Relaxed structures from a DFT study of Ge on Zr's site in ZrO2 (P21/c)

They can include metastable forms and reference structures, such as a clean host or a free molecule. Learned potentials proposed many of the starting structures, and made any amorphous part.

A periodic cell (GeO96Zr47, charge +1, net moment 1 μB), relaxed in HSE06:
144
Lattice="-4.2653 -10.3944 -5.2491 4.2653 -10.3944 5.2491 -11.1837 5.1972 5.2491" pbc="T T T"
Zr -3.338 -10.179 -3.752
O -4.916 -9.079 -2.822
O -4.475 -11.736 -2.501
O -4.483 -6.536 -2.506
O -7.748 -9.47 -1.852
O -2.595 -9.492 -1.861
O -2.58 -14.72 -1.819
O -2.606 -4.3 -1.823
Zr -6.044 -10.615 -1.538
Zr -6.049 -5.417 -1.528
Zr -3.793 -13.227 -1.099
Zr -8.963 -7.987 -1.123
Zr -3.792 -8.017 -1.114
O -2.111 -17.277 -0.765
O -7.261 -12.067 -0.778
O -2.098 -12.101 -0.787
O -7.262 -6.879 -0.779
O -2.097 -6.896 -0.783
O -12.437 -6.846 -0.761
O -5.372 -9.12 -0.151
O -0.223 -14.355 -0.118
O -5.376 -14.327 -0.118
O -10.523 -9.094 -0.141
O -0.239 -9.137 -0.122
O -10.559 -3.914 -0.124
O -5.39 -3.93 -0.121
O -0.22 -3.922 -0.11
O -4.919 -11.657 0.121
O -4.918 -6.459 0.116
O -10.094 -6.439 0.115
O -3.051 -13.893 0.796
O -8.189 -8.693 0.77
O -3.047 -8.698 0.777
O -8.22 -3.49 0.79
O -3.05 -3.506 0.789
O -13.36 -3.441 0.759
Zr -1.325 -17.962 1.082
Zr -6.481 -12.771 1.093
Zr -1.344 -12.781 1.106
Zr -11.634 -7.595 1.101
Zr -6.471 -7.566 1.091
Zr -1.344 -7.574 1.104
Zr -11.619 -2.364 1.126
Zr -6.501 -2.374 1.101
Zr -1.349 -2.388 1.116
Zr -4.257 -15.371 1.533
Zr 0.915 -15.373 1.538
Zr -4.248 -10.174 1.52
Zr 0.881 -10.176 1.53
Zr -9.336 -10.144 1.49
Zr -9.399 -4.982 1.523
Zr -4.251 -4.974 1.525
Zr 0.917 -4.976 1.544
Zr -4.248 0.227 1.525
O -2.553 -16.509 1.842
O -7.693 -11.301 1.846
O -2.546 -11.295 1.842
O -12.834 -6.087 1.831
O -7.7 -6.102 1.835
O -7.699 -0.881 1.833
O -2.558 -0.914 1.847
O -2.549 -6.105 1.853
O -5.848 -14.253 2.512
O -0.67 -14.261 2.506
O -10.94 -9.154 2.492
O -5.83 -9.067 2.493
O -0.682 -9.06 2.506
O -10.976 -3.87 2.502
O -5.82 -3.86 2.495
O -0.652 -3.873 2.509
O -5.817 1.353 2.496
O -5.366 -11.728 2.749
O -0.218 -11.728 2.748
O -10.526 -6.575 2.745
O -5.367 -6.533 2.742
O -5.419 -16.893 2.767
O -0.204 -6.533 2.756
O -10.504 -1.331 2.752
O -5.374 -1.321 2.756
O -10.542 -12.17 2.91
O -3.498 -14.691 3.41
O -8.88 -14.547 3.418
O -8.64 -9.514 3.409
O -3.49 -9.484 3.412
O 1.635 -9.509 3.42
O -8.65 -4.307 3.413
O -3.478 -4.279 3.4
O -8.633 0.928 3.408
Zr -12.048 -10.678 3.744
Zr -6.949 -10.628 3.724
Zr -1.79 -10.611 3.728
Zr -12.085 -5.429 3.727
Zr -6.941 -5.421 3.718
Zr -1.783 -5.418 3.728
Zr -12.081 -0.209 3.738
Zr -6.935 -0.199 3.719
Zr -6.992 -15.765 3.754
Zr -4.696 -13.213 4.143
Zr -4.698 -8.015 4.147
Zr -9.859 -2.823 4.143
Zr -4.682 -2.811 4.136
Zr -9.851 2.385 4.15
Zr 0.445 -13.216 4.156
Zr -9.842 -8.032 4.162
Zr 0.452 -8.024 4.158
Ge -9.732 -13.144 4.351
O -8.147 -1.686 4.441
O -8.204 -12.107 4.476
O -3.002 -12.089 4.466
O 2.148 -12.106 4.474
O -8.139 -6.907 4.461
O -3.008 -6.868 4.491
O -11.268 -14.228 4.94
O -6.262 -9.128 5.124
O -1.117 -9.116 5.138
O -6.253 -3.917 5.101
O -10.878 -11.682 5.381
O -5.848 -11.654 5.365
O -0.668 -11.656 5.375
O -10.953 -6.472 5.376
O -0.665 -6.466 5.39
O -5.813 -6.45 5.371
O -10.947 -1.26 5.383
O -5.82 -1.233 5.405
O -10.99 3.961 5.389
O -9.078 -8.686 6.048
O -3.942 -8.672 6.045
O 1.261 -8.729 6.013
O -9.107 -3.483 6.021
O -3.915 -3.505 6.01
O -9.076 1.706 6.044
Zr -7.41 -2.364 6.298
Zr -7.367 -7.573 6.352
Zr -2.243 -7.557 6.361
Zr -5.119 -4.956 6.747
Zr -5.138 -10.163 6.775
O -8.563 -11.284 7.104
O -8.567 -6.072 7.086
O -3.469 -6.054 7.138
O -8.505 -0.87 7.091
O -6.969 -4.055 7.526
O -6.706 -9.066 7.755
O -6.263 -6.545 8.011
Zr -7.839 -5.435 9.006

A periodic cell (GeO96Zr47), relaxed in HSE06:
144
Lattice="-4.2653 -10.3944 -5.2491 4.2653 -10.3944 5.2491 -11.1837 5.1972 5.2491" pbc="T T T"
Zr -3.334 -10.163 -3.766
O -4.915 -9.079 -2.823
O -4.473 -11.733 -2.513
O -4.485 -6.537 -2.488
O -7.743 -9.466 -1.853
O -2.592 -9.483 -1.867
O -2.576 -14.717 -1.823
O -2.594 -4.289 -1.826
Zr -6.043 -10.619 -1.541
Zr -6.045 -5.414 -1.522
Zr -3.796 -13.231 -1.109
Zr -8.971 -7.997 -1.115
Zr -3.792 -8.018 -1.111
O -2.118 -17.274 -0.756
O -7.258 -12.064 -0.774
O -2.109 -12.095 -0.789
O -12.433 -6.86 -0.76
O -7.266 -6.88 -0.777
O -2.103 -6.891 -0.772
O -5.371 -9.122 -0.153
O -5.377 -14.328 -0.122
O -0.229 -14.338 -0.12
O -10.528 -9.114 -0.131
O -0.249 -9.139 -0.126
O -10.546 -3.915 -0.121
O -5.373 -3.925 -0.129
O -0.212 -3.919 -0.114
O -4.92 -11.659 0.118
O -4.923 -6.46 0.122
O -10.094 -6.448 0.12
O -3.051 -13.898 0.789
O -8.195 -8.71 0.77
O -3.046 -8.703 0.778
O -8.207 -3.5 0.785
O -3.034 -3.503 0.784
O -13.347 -3.437 0.753
Zr -1.32 -17.957 1.086
Zr -6.491 -12.777 1.094
Zr -1.348 -12.783 1.103
Zr -11.633 -7.593 1.102
Zr -6.483 -7.574 1.09
Zr -1.338 -7.581 1.106
Zr -11.617 -2.364 1.131
Zr -6.496 -2.375 1.101
Zr -1.338 -2.366 1.093
Zr -4.256 -15.374 1.534
Zr 0.912 -15.371 1.538
Zr -9.358 -10.171 1.507
Zr -4.252 -10.178 1.52
Zr 0.888 -10.193 1.532
Zr -9.402 -4.983 1.521
Zr -4.243 -4.971 1.515
Zr -4.253 0.234 1.53
Zr 0.938 -4.989 1.552
O -2.552 -16.507 1.849
O -2.556 -11.299 1.844
O -12.835 -6.084 1.827
O -7.704 -6.11 1.834
O -7.703 -0.897 1.848
O -7.689 -11.303 1.851
O -2.548 -6.112 1.853
O -2.566 -0.919 1.856
O -5.837 -14.253 2.509
O -0.664 -14.26 2.502
O -10.945 -9.14 2.499
O -5.83 -9.068 2.491
O -0.682 -9.067 2.511
O -10.973 -3.872 2.501
O -5.811 -3.864 2.475
O -0.646 -3.875 2.502
O -5.819 1.356 2.503
O -10.528 -6.568 2.745
O -5.366 -6.535 2.74
O -5.409 -16.892 2.769
O -5.365 -11.728 2.753
O -0.236 -11.728 2.755
O -0.205 -6.539 2.759
O -10.501 -1.334 2.76
O -5.378 -1.321 2.766
O -10.492 -12.058 2.934
O -3.489 -14.683 3.408
O -8.801 -14.545 3.438
O -8.63 -9.502 3.401
O -3.492 -9.481 3.411
O 1.658 -9.487 3.4
O -8.647 -4.31 3.406
O -3.472 -4.28 3.392
O -8.636 0.912 3.417
Zr -7.007 -15.761 3.743
Zr -6.948 -10.624 3.725
Zr -1.793 -10.609 3.732
Zr -12.087 -5.426 3.726
Zr -6.938 -5.424 3.714
Zr -1.781 -5.418 3.725
Zr -12.076 -0.213 3.741
Zr -6.949 -0.232 3.75
Zr -12.036 -10.684 3.753
Zr -4.696 -13.215 4.145
Zr -4.679 -2.814 4.134
Zr -9.85 2.379 4.147
Zr 0.475 -13.196 4.154
Zr -9.846 -8.036 4.156
Zr -4.699 -8.011 4.151
Zr 0.455 -8.029 4.16
Zr -9.843 -2.826 4.157
Ge -9.71 -13.158 4.308
O -8.2 -12.095 4.486
O -3.006 -12.082 4.473
O 2.162 -12.074 4.478
O -8.151 -6.898 4.463
O -3.009 -6.866 4.494
O -8.138 -1.714 4.469
O -11.245 -14.198 4.948
O -6.257 -9.131 5.12
O -1.116 -9.118 5.139
O -6.238 -3.912 5.054
O -10.913 -11.652 5.413
O -5.843 -11.655 5.371
O -0.668 -11.652 5.382
O -10.964 -6.476 5.371
O -5.829 -6.451 5.364
O -0.667 -6.465 5.392
O -10.948 -1.263 5.388
O -5.819 -1.261 5.427
O -10.971 3.984 5.366
O -9.065 -8.728 6.017
O -3.941 -8.678 6.048
O 1.263 -8.734 6.01
O -9.121 -3.503 6.025
O -3.923 -3.501 6.014
O -9.07 1.697 6.046
Zr -7.385 -7.577 6.352
Zr -2.253 -7.543 6.375
Zr -7.375 -2.456 6.374
Zr -5.134 -10.166 6.778
Zr -5.183 -4.939 6.756
O -8.569 -11.296 7.119
O -8.647 -6.174 7.107
O -3.476 -6.061 7.149
O -8.502 -0.91 7.112
O -6.893 -4.098 7.503
O -6.707 -9.08 7.752
O -6.253 -6.573 7.992
Zr -7.784 -5.379 8.93

A periodic cell (GeO96Zr47, charge -2), relaxed in HSE06:
144
Lattice="-4.2653 -10.3944 -5.2491 4.2653 -10.3944 5.2491 -11.1837 5.1972 5.2491" pbc="T T T"
Zr -3.399 -10.16 -3.727
O -4.947 -9.042 -2.67
O -4.483 -11.725 -2.505
O -4.477 -6.529 -2.475
O -2.606 -14.688 -1.836
O -7.769 -9.517 -1.812
O -2.61 -9.489 -1.833
O -2.606 -4.298 -1.825
Zr -6.046 -10.609 -1.518
Zr -6.048 -5.421 -1.533
Zr -3.808 -13.218 -1.103
Zr -8.958 -8.02 -1.084
Zr -3.822 -8.013 -1.088
O -2.134 -17.307 -0.789
O -7.232 -12.113 -0.799
O -2.117 -12.08 -0.787
O -12.381 -6.932 -0.8
O -7.249 -6.903 -0.787
O -2.109 -6.899 -0.794
O -5.377 -14.326 -0.124
O -0.237 -14.259 -0.146
O -10.528 -9.15 -0.119
O -5.392 -9.134 -0.09
O -0.251 -9.12 -0.128
O -10.501 -3.951 -0.109
O -5.362 -3.928 -0.135
O -0.237 -3.94 -0.126
O -0.422 -19.659 0.052
O -4.92 -11.657 0.124
O -10.063 -6.474 0.13
O -4.928 -6.46 0.13
O 0.075 -16.714 0.198
O -3.049 -13.886 0.788
O -8.208 -8.662 0.806
O -3.058 -8.687 0.801
O -13.299 -3.541 0.808
O -8.181 -3.497 0.788
O -3.046 -3.48 0.794
Zr -1.32 -17.983 1.078
Zr -6.499 -12.776 1.101
Zr -1.336 -12.771 1.084
Zr -11.648 -7.568 1.105
Zr -6.502 -7.579 1.105
Zr -1.343 -7.579 1.096
Zr -11.617 -2.379 1.118
Zr -6.479 -2.379 1.084
Zr -1.331 -2.363 1.086
Zr -4.24 -15.377 1.532
Zr 0.877 -15.358 1.513
Zr -9.435 -10.202 1.525
Zr -4.255 -10.177 1.532
Zr 0.907 -10.177 1.529
Zr -9.395 -4.979 1.528
Zr -4.246 -4.973 1.514
Zr 0.897 -4.986 1.533
Zr -4.247 0.228 1.523
O -7.68 -11.273 1.818
O -2.545 -11.282 1.827
O -12.851 -6.11 1.843
O -7.683 -6.081 1.833
O -2.547 -6.088 1.822
O -7.68 -0.9 1.832
O -2.539 -0.883 1.836
O -2.559 -16.489 1.855
O -5.812 -14.256 2.504
O -0.674 -14.252 2.495
O -5.82 -9.052 2.515
O -0.682 -9.064 2.497
O -10.97 -8.999 2.507
O -10.953 -3.861 2.514
O -5.811 -3.863 2.478
O -0.68 -3.858 2.504
O -5.822 1.332 2.506
O -10.624 -11.577 2.557
O -5.35 -16.933 2.747
O -5.354 -11.725 2.746
O -0.222 -11.734 2.739
O -10.501 -6.498 2.748
O -5.354 -1.34 2.719
O -5.359 -6.529 2.751
O -0.245 -6.537 2.75
O -10.513 -1.332 2.754
O -8.609 -14.753 3.397
O -3.488 -14.689 3.419
O -8.657 -9.531 3.432
O -3.499 -9.503 3.421
O 1.637 -9.51 3.424
O -8.625 -4.288 3.41
O -3.491 -4.311 3.406
O -8.635 0.884 3.413
Zr -6.932 -15.823 3.714
Zr -12.074 -10.649 3.716
Zr -6.926 -10.608 3.722
Zr -1.783 -10.613 3.716
Zr -12.093 -5.41 3.717
Zr -6.925 -5.411 3.725
Zr -1.789 -5.415 3.723
Zr -12.091 -0.221 3.719
Zr -6.924 -0.231 3.718
Zr 0.48 -13.196 4.146
Zr -9.847 -8.01 4.138
Zr -4.688 -2.813 4.133
Ge -9.559 -13.253 4.227
Zr -4.697 -13.21 4.157
Zr -4.698 -8.012 4.158
Zr 0.452 -8.016 4.152
Zr -9.841 -2.819 4.163
Zr -9.844 2.374 4.151
O -2.974 -12.103 4.448
O -2.987 -6.906 4.45
O -7.959 -12.173 4.453
O 2.182 -12.086 4.463
O -8.129 -6.894 4.455
O -8.141 -1.692 4.472
O -6.264 -9.133 5.132
O -1.135 -9.136 5.12
O -6.238 -3.923 5.075
O -5.774 -1.281 5.309
O -5.734 -11.655 5.399
O -0.645 -11.651 5.358
O -5.811 -6.461 5.373
O -0.669 -6.453 5.371
O -10.96 -6.442 5.361
O -10.972 -1.266 5.365
O -10.902 3.889 5.368
O -9.083 -8.695 6.027
O -3.932 -8.693 6.037
O -9.107 -3.505 6.024
O -3.931 -3.491 6.032
O -9.072 1.675 6.034
O 1.155 -8.651 6.069
Zr -7.389 -7.567 6.36
Zr -2.222 -7.575 6.35
Zr -7.364 -2.384 6.363
Zr -5.126 -10.172 6.779
Zr -5.155 -4.962 6.785
O -8.581 -11.292 7.066
O -8.621 -6.139 7.095
O -3.419 -6.113 7.072
O -8.699 -0.982 7.114
O -6.831 -4.002 7.584
O -6.708 -9.069 7.752
O -6.242 -6.554 7.996
Zr -7.774 -5.356 8.983

A periodic cell (GeO96Zr47, charge +1, net moment 1 μB), relaxed in DD-r2SCAN (20.6% exact exchange):
144
Lattice="-4.2734 -10.3983 -5.2344 4.2734 -10.3983 5.2344 -11.1317 5.1992 5.2344" pbc="T T T"
Zr -3.338 -10.189 -3.746
O -4.916 -9.086 -2.811
O -4.46 -11.747 -2.501
O -4.469 -6.546 -2.51
O -2.59 -14.75 -1.797
O -7.747 -9.501 -1.827
O -2.607 -9.52 -1.84
O -2.622 -4.332 -1.799
Zr -6.027 -10.617 -1.536
Zr -6.034 -5.42 -1.526
Zr -3.784 -13.231 -1.097
Zr -8.942 -7.99 -1.117
Zr -3.784 -8.019 -1.113
O -2.088 -17.308 -0.784
O -7.222 -12.099 -0.799
O -2.074 -12.133 -0.805
O -12.391 -6.867 -0.777
O -7.227 -6.91 -0.795
O -2.074 -6.927 -0.801
O -0.227 -14.372 -0.11
O -5.365 -14.34 -0.112
O -10.501 -9.105 -0.133
O -5.361 -9.13 -0.146
O -0.242 -9.146 -0.116
O -10.534 -3.922 -0.117
O -5.381 -3.939 -0.114
O -0.224 -3.929 -0.103
O -4.894 -11.664 0.113
O -4.894 -6.465 0.107
O -10.056 -6.443 0.109
O -3.053 -13.88 0.813
O -8.18 -8.682 0.79
O -3.049 -8.684 0.792
O -8.207 -3.473 0.807
O -3.054 -3.489 0.807
O -13.333 -3.425 0.767
Zr -1.309 -17.981 1.073
Zr -6.454 -12.786 1.089
Zr -1.332 -12.795 1.103
Zr -11.592 -7.604 1.099
Zr -6.447 -7.581 1.088
Zr -1.332 -7.586 1.101
Zr -11.579 -2.374 1.121
Zr -6.475 -2.384 1.098
Zr -1.338 -2.4 1.115
Zr -4.236 -15.387 1.529
Zr 0.922 -15.389 1.532
Zr -9.308 -10.162 1.493
Zr -4.229 -10.188 1.515
Zr 0.888 -10.189 1.526
Zr -9.366 -4.993 1.52
Zr -4.233 -4.987 1.52
Zr 0.923 -4.987 1.539
Zr -4.229 0.218 1.52
O -2.518 -16.499 1.815
O -7.645 -11.289 1.822
O -2.513 -11.281 1.817
O -12.769 -6.068 1.806
O -7.653 -6.087 1.811
O -2.516 -6.09 1.827
O -7.651 -0.863 1.807
O -2.523 -0.895 1.819
O -5.826 -14.26 2.51
O -0.663 -14.27 2.505
O -10.905 -9.15 2.492
O -5.81 -9.074 2.492
O -0.673 -9.065 2.505
O -10.939 -3.871 2.501
O -5.8 -3.864 2.496
O -0.645 -3.878 2.508
O -5.796 1.352 2.495
O -5.329 -11.739 2.735
O -0.197 -11.74 2.735
O -10.475 -6.579 2.733
O -5.332 -6.542 2.728
O -0.183 -6.541 2.742
O -10.453 -1.336 2.739
O -5.338 -1.328 2.74
O -5.386 -16.904 2.754
O -10.482 -12.166 2.887
O -3.488 -14.725 3.419
O -8.856 -14.557 3.423
O -8.62 -9.548 3.422
O -3.48 -9.513 3.421
O 1.629 -9.542 3.433
O -8.626 -4.335 3.425
O -3.47 -4.309 3.408
O -8.609 0.903 3.417
Zr -6.959 -15.765 3.742
Zr -11.991 -10.68 3.729
Zr -6.911 -10.632 3.714
Zr -1.766 -10.614 3.717
Zr -12.032 -5.428 3.717
Zr -6.903 -5.421 3.708
Zr -1.76 -5.419 3.717
Zr -12.028 -0.209 3.728
Zr -6.896 -0.196 3.707
Zr -4.665 -13.217 4.132
Zr 0.459 -13.222 4.144
Zr -4.668 -8.017 4.136
Zr 0.468 -8.025 4.147
Zr -9.813 -2.822 4.132
Zr -4.652 -2.812 4.124
Zr -9.807 2.388 4.138
Zr -9.797 -8.033 4.151
Ge -9.688 -13.135 4.341
O -8.15 -12.132 4.448
O -2.956 -12.121 4.433
O 2.179 -12.143 4.441
O -8.079 -6.937 4.428
O -8.088 -1.71 4.409
O -2.964 -6.896 4.461
O -11.22 -14.232 4.923
O -6.23 -9.138 5.116
O -1.1 -9.125 5.131
O -6.222 -3.924 5.097
O -10.801 -11.698 5.35
O -5.8 -11.662 5.343
O -0.635 -11.663 5.353
O -10.891 -6.477 5.355
O -5.767 -6.453 5.351
O -0.633 -6.472 5.369
O -10.885 -1.262 5.362
O -5.77 -1.237 5.379
O -10.93 3.961 5.368
O -3.923 -8.657 6.048
O 1.269 -8.714 6.015
O -9.07 -3.464 6.026
O -3.892 -3.491 6.007
O -9.042 1.728 6.046
O -9.043 -8.669 6.052
Zr -7.318 -7.584 6.335
Zr -2.209 -7.569 6.344
Zr -7.358 -2.367 6.279
Zr -5.078 -4.964 6.731
Zr -5.097 -10.176 6.756
O -8.496 -6.055 7.048
O -8.433 -0.848 7.049
O -8.491 -11.269 7.065
O -3.417 -6.04 7.102
O -6.93 -4.058 7.515
O -6.662 -9.069 7.741
O -6.203 -6.548 7.984
Zr -7.782 -5.44 8.986

A periodic cell (GeO96Zr47), relaxed in DD-r2SCAN (20.6% exact exchange):
144
Lattice="-4.2734 -10.3983 -5.2344 4.2734 -10.3983 5.2344 -11.1317 5.1992 5.2344" pbc="T T T"
Zr -3.336 -10.172 -3.759
O -4.917 -9.083 -2.811
O -4.459 -11.74 -2.514
O -4.47 -6.544 -2.497
O -2.587 -14.744 -1.802
O -7.742 -9.492 -1.83
O -2.606 -9.509 -1.845
O -2.608 -4.314 -1.806
Zr -6.028 -10.618 -1.539
Zr -6.03 -5.413 -1.522
Zr -3.789 -13.231 -1.108
Zr -8.951 -7.995 -1.111
Zr -3.785 -8.017 -1.109
O -2.094 -17.301 -0.773
O -7.222 -12.091 -0.792
O -2.086 -12.124 -0.808
O -12.387 -6.879 -0.776
O -7.232 -6.905 -0.795
O -2.081 -6.916 -0.79
O -0.234 -14.357 -0.112
O -5.366 -14.338 -0.117
O -10.506 -9.121 -0.124
O -5.362 -9.128 -0.147
O -0.253 -9.147 -0.12
O -10.522 -3.918 -0.115
O -5.364 -3.93 -0.125
O -0.217 -3.924 -0.109
O -4.895 -11.663 0.11
O -4.899 -6.463 0.111
O -10.057 -6.448 0.114
O -3.053 -13.883 0.804
O -8.185 -8.696 0.787
O -3.048 -8.687 0.792
O -8.195 -3.481 0.801
O -3.036 -3.485 0.798
O -13.322 -3.416 0.766
Zr -1.305 -17.975 1.076
Zr -6.465 -12.789 1.089
Zr -1.337 -12.795 1.101
Zr -11.592 -7.601 1.099
Zr -6.459 -7.585 1.085
Zr -1.327 -7.59 1.102
Zr -11.577 -2.371 1.126
Zr -6.47 -2.382 1.097
Zr -1.327 -2.374 1.09
Zr -4.236 -15.387 1.53
Zr 0.919 -15.385 1.531
Zr -9.329 -10.186 1.506
Zr -4.234 -10.188 1.515
Zr 0.892 -10.202 1.528
Zr -9.369 -4.991 1.516
Zr -4.226 -4.98 1.509
Zr 0.943 -4.996 1.545
Zr -4.235 0.228 1.526
O -2.518 -16.495 1.821
O -7.643 -11.289 1.828
O -2.523 -11.283 1.82
O -12.771 -6.063 1.801
O -7.657 -6.092 1.809
O -2.516 -6.096 1.828
O -7.656 -0.876 1.822
O -2.534 -0.9 1.832
O -5.816 -14.257 2.508
O -0.656 -14.266 2.499
O -10.91 -9.138 2.497
O -5.81 -9.071 2.49
O -0.676 -9.068 2.51
O -10.937 -3.871 2.5
O -5.791 -3.865 2.473
O -0.639 -3.876 2.499
O -5.8 1.357 2.502
O -5.329 -11.736 2.738
O -0.217 -11.736 2.741
O -10.477 -6.571 2.731
O -5.331 -6.541 2.724
O -0.185 -6.543 2.745
O -10.45 -1.336 2.745
O -5.342 -1.324 2.749
O -5.376 -16.9 2.755
O -10.436 -12.06 2.91
O -3.478 -14.712 3.415
O -8.609 -9.531 3.41
O -3.483 -9.505 3.419
O 1.652 -9.513 3.409
O -8.622 -4.334 3.415
O -3.462 -4.302 3.397
O -8.612 0.892 3.425
O -8.779 -14.55 3.45
Zr -6.978 -15.757 3.732
Zr -11.981 -10.684 3.735
Zr -6.911 -10.625 3.715
Zr -1.77 -10.608 3.721
Zr -12.034 -5.424 3.715
Zr -6.899 -5.421 3.702
Zr -1.758 -5.416 3.713
Zr -12.024 -0.209 3.73
Zr -6.91 -0.226 3.736
Zr -4.666 -13.217 4.133
Zr 0.49 -13.198 4.14
Zr -9.801 -8.035 4.145
Zr -4.671 -8.009 4.139
Zr 0.47 -8.027 4.148
Zr -9.798 -2.823 4.145
Zr -4.649 -2.811 4.121
Zr -9.807 2.386 4.134
Ge -9.673 -13.141 4.31
O -2.962 -12.11 4.441
O 2.19 -12.103 4.446
O -8.092 -6.924 4.43
O -8.08 -1.735 4.435
O -8.148 -12.115 4.46
O -2.968 -6.888 4.465
O -11.199 -14.201 4.939
O -6.205 -3.914 5.046
O -6.225 -9.138 5.111
O -1.099 -9.122 5.132
O -5.795 -11.66 5.348
O -5.783 -6.449 5.344
O -10.911 3.986 5.344
O -10.825 -11.674 5.375
O -0.636 -11.656 5.36
O -10.903 -6.481 5.351
O -0.635 -6.468 5.371
O -10.888 -1.262 5.366
O -5.77 -1.261 5.401
O -9.03 -8.712 6.017
O -3.922 -8.66 6.049
O 1.272 -8.718 6.01
O -9.085 -3.482 6.027
O -3.9 -3.485 6.01
O -9.036 1.721 6.047
Zr -7.335 -7.584 6.333
Zr -2.221 -7.55 6.358
Zr -7.325 -2.461 6.353
Zr -5.144 -4.94 6.741
Zr -5.094 -10.176 6.758
O -8.497 -11.28 7.081
O -8.581 -6.161 7.07
O -3.427 -6.044 7.115
O -8.432 -0.889 7.07
O -6.852 -4.094 7.49
O -6.663 -9.079 7.735
O -6.195 -6.573 7.963
Zr -7.727 -5.376 8.908

A periodic cell (GeO96Zr47, charge -2), relaxed in DD-r2SCAN (20.6% exact exchange):
144
Lattice="-4.2734 -10.3983 -5.2344 4.2734 -10.3983 5.2344 -11.1317 5.1992 5.2344" pbc="T T T"
Zr -3.406 -10.17 -3.717
O -4.95 -9.045 -2.657
O -4.473 -11.731 -2.502
O -4.466 -6.535 -2.473
O -2.623 -14.714 -1.81
O -7.772 -9.546 -1.783
O -2.623 -9.511 -1.813
O -2.622 -4.323 -1.799
Zr -6.035 -10.609 -1.511
Zr -6.036 -5.42 -1.527
Zr -3.803 -13.219 -1.098
Zr -8.938 -8.019 -1.079
Zr -3.817 -8.012 -1.084
O -2.117 -17.335 -0.804
O -7.197 -12.144 -0.815
O -2.1 -12.104 -0.801
O -12.331 -6.959 -0.817
O -7.214 -6.932 -0.803
O -2.09 -6.924 -0.81
O -5.37 -14.334 -0.114
O -0.244 -14.263 -0.139
O -10.506 -9.156 -0.112
O -5.384 -9.14 -0.083
O -0.258 -9.128 -0.12
O -10.475 -3.959 -0.099
O -5.356 -3.932 -0.127
O -0.245 -3.944 -0.118
O -0.431 -19.675 0.059
O -4.899 -11.659 0.12
O -10.027 -6.476 0.125
O -4.907 -6.461 0.126
O 0.075 -16.714 0.196
O -3.055 -13.869 0.809
O -3.063 -8.668 0.819
O -8.201 -8.64 0.83
O -13.272 -3.522 0.811
O -8.173 -3.473 0.81
O -3.052 -3.459 0.814
Zr -1.309 -17.994 1.074
Zr -6.475 -12.787 1.101
Zr -1.327 -12.782 1.083
Zr -11.609 -7.579 1.102
Zr -6.478 -7.588 1.105
Zr -1.335 -7.588 1.095
Zr -11.574 -2.387 1.117
Zr -6.455 -2.386 1.082
Zr -1.323 -2.37 1.085
Zr -4.223 -15.39 1.529
Zr 0.879 -15.37 1.51
Zr -9.401 -10.213 1.521
Zr -4.239 -10.187 1.53
Zr 0.908 -10.187 1.526
Zr -9.362 -4.987 1.525
Zr -4.231 -4.982 1.511
Zr 0.896 -4.993 1.531
Zr -4.23 0.223 1.52
O -2.53 -16.476 1.835
O -7.633 -11.254 1.795
O -2.515 -11.263 1.805
O -12.792 -6.091 1.819
O -7.634 -6.057 1.807
O -2.516 -6.068 1.799
O -7.634 -0.876 1.808
O -2.511 -0.863 1.816
O -5.794 -14.261 2.506
O -0.671 -14.258 2.495
O -10.584 -11.581 2.544
O -5.803 -9.056 2.517
O -0.679 -9.066 2.498
O -10.936 -9.002 2.507
O -10.92 -3.861 2.514
O -5.793 -3.863 2.479
O -0.679 -3.857 2.506
O -5.803 1.334 2.507
O -5.318 -16.943 2.736
O -5.32 -11.733 2.734
O -0.206 -11.742 2.726
O -10.454 -6.505 2.735
O -5.326 -6.535 2.738
O -0.228 -6.542 2.739
O -10.465 -1.335 2.742
O -5.321 -1.344 2.707
O -8.592 -14.781 3.418
O -3.483 -14.72 3.434
O -8.639 -9.567 3.449
O -3.493 -9.53 3.434
O 1.628 -9.537 3.434
O -8.605 -4.315 3.422
O -3.487 -4.338 3.419
O -8.614 0.86 3.425
Zr -6.893 -15.826 3.709
Zr -12.022 -10.649 3.708
Zr -6.893 -10.61 3.714
Zr -1.763 -10.612 3.707
Zr -12.043 -5.408 3.707
Zr -6.889 -5.408 3.716
Zr -1.769 -5.412 3.715
Zr -12.041 -0.217 3.71
Zr -6.888 -0.227 3.709
Zr -4.669 -13.211 4.146
Zr 0.493 -13.198 4.135
Zr -9.804 -8.009 4.127
Zr -4.67 -8.011 4.148
Zr 0.465 -8.016 4.142
Zr -4.659 -2.81 4.122
Zr -9.801 2.379 4.14
Ge -9.488 -13.265 4.217
Zr -9.797 -2.817 4.154
O -7.889 -12.221 4.413
O -2.932 -12.132 4.417
O 2.207 -12.113 4.435
O -8.07 -6.924 4.42
O -2.945 -6.932 4.42
O -8.084 -1.716 4.441
O -6.234 -9.139 5.125
O -1.119 -9.142 5.114
O -6.207 -3.926 5.068
O -0.616 -11.653 5.338
O -10.901 -6.444 5.34
O -10.915 -1.265 5.346
O -5.73 -1.279 5.289
O -10.844 3.892 5.35
O -5.694 -11.656 5.38
O -5.767 -6.46 5.355
O -0.641 -6.454 5.352
O -9.05 -8.677 6.03
O -3.916 -8.671 6.044
O -9.073 -3.486 6.027
O -3.914 -3.47 6.04
O -9.04 1.697 6.037
O 1.16 -8.633 6.073
Zr -7.342 -7.577 6.343
Zr -2.191 -7.582 6.335
Zr -7.317 -2.391 6.349
Zr -5.087 -10.181 6.763
Zr -5.117 -4.968 6.768
O -8.513 -11.278 7.024
O -3.365 -6.088 7.036
O -8.557 -6.125 7.056
O -8.637 -0.963 7.075
O -6.792 -4.006 7.567
O -6.667 -9.071 7.739
O -6.187 -6.56 7.968
Zr -7.718 -5.355 8.959
